Relaxed surfaces of InTe4Y2 (P3m1)

Miller indices refer to the conventional cell with roughly a = 4.3 Å, c = 14.4 Å. A slab's termination, or an adsorbate's site, needn't be the most stable one. Unless it was free, the lattice is the bulk crystal's, which may come from another functional.

A (0001) slab (InTe4Y2), relaxed in r2SCAN+rVV10 with the first 3 atoms held:
7
Lattice="4.3509 0 0 -2.1754 3.768 0 0 0 26.3053" pbc="T T F"
Te 2.175 1.256 11.256
In 0 0 13.169
Te 0 2.512 15.048
Te 0 2.512 7.649
Y 0 0 9.227
Y 2.175 1.256 17.076
Te 0 0 18.654
